Relaxed structures from a DFT study of the aqueous cleavage of the Si-O bond of Si(CH3)2(OH)-OH (a cluster model of a low-k organosilicate) by F⁻; 3 further explicit waters

They can include metastable forms and fragments. Learned potentials proposed many of the starting structures.

The reactants' complex (2 C, 1 F, 14 H, 5 O and 1 Si atoms, charge -1, singlet), relaxed in B3LYP-D4 in a continuum of water:
23
pbc="F F F"
C -1.671 -1.111 -2.089
Si -0.649 0.104 -1.133
C -0.325 1.683 -2.065
O -1.435 0.427 0.287
O 0.811 -0.638 -0.801
F 0.085 1.347 2.155
O 2.263 0.993 0.821
O 0.15 -0.929 3.393
O 0.542 -2.628 1.195
H -1.8 -2.049 -1.525
H -1.192 -1.35 -3.053
H -2.67 -0.697 -2.299
H 0.3 2.367 -1.468
H -1.27 2.201 -2.297
H 0.198 1.482 -3.015
H -0.886 0.827 1.023
H 0.921 -0.923 3.979
H 2.518 1.829 0.403
H 1.458 1.208 1.378
H 0.143 -0.027 2.961
H 1.451 -0.071 -0.296
H 0.643 -1.987 0.458
H 0.414 -2.058 1.987

The products' complex (2 C, 1 F, 14 H, 5 O and 1 Si atoms, charge -1, singlet), relaxed in B3LYP-D4 in a continuum of water:
23
pbc="F F F"
C 0.313 0.066 -2.683
Si -0.62 0.692 -1.197
C -0.293 2.498 -0.874
O -0.432 -0.222 0.105
O 1.165 -2.302 0.147
F -2.216 0.63 -1.651
O 2.008 -1.426 2.685
O 0.341 0.822 2.388
O -2.49 -1.51 1.184
H 0.105 0.678 -3.576
H 0.043 -0.978 -2.909
H 1.399 0.1 -2.493
H -0.493 3.112 -1.768
H -0.922 2.871 -0.049
H 0.762 2.647 -0.588
H 0.598 -3.087 0.158
H 0.529 -1.521 0.082
H 1.767 -1.835 1.823
H 1.48 -0.596 2.687
H 0.833 1.631 2.185
H 0.033 0.473 1.493
H -1.722 -1.015 0.773
H -2.188 -1.728 2.078

An intermediate (2 C, 1 F, 14 H, 5 O and 1 Si atoms, charge -1, singlet), relaxed in B3LYP-D4 in a continuum of water:
23
pbc="F F F"
C -1.58 -0.673 -0.292
Si -0.542 0.896 -0.191
C -0.617 2.005 1.331
O 0.88 -0.065 0.462
O 0.481 1.385 -1.484
F -1.853 1.817 -1.026
O 0.549 -1.199 2.887
O 1.516 -2.376 -0.724
O 1.44 -0.726 -3.021
H -1.243 -1.456 0.402
H -2.643 -0.461 -0.095
H -1.518 -1.085 -1.314
H -0.77 1.39 2.235
H 0.347 2.526 1.467
H -1.414 2.762 1.29
H 1.694 0.458 0.51
H 0.014 1.989 -2.08
H 0.002 -0.582 3.394
H 0.655 -0.762 1.998
H 0.736 -2.946 -0.653
H 1.26 -1.533 -0.25
H 1.111 0.055 -2.517
H 1.496 -1.421 -2.331
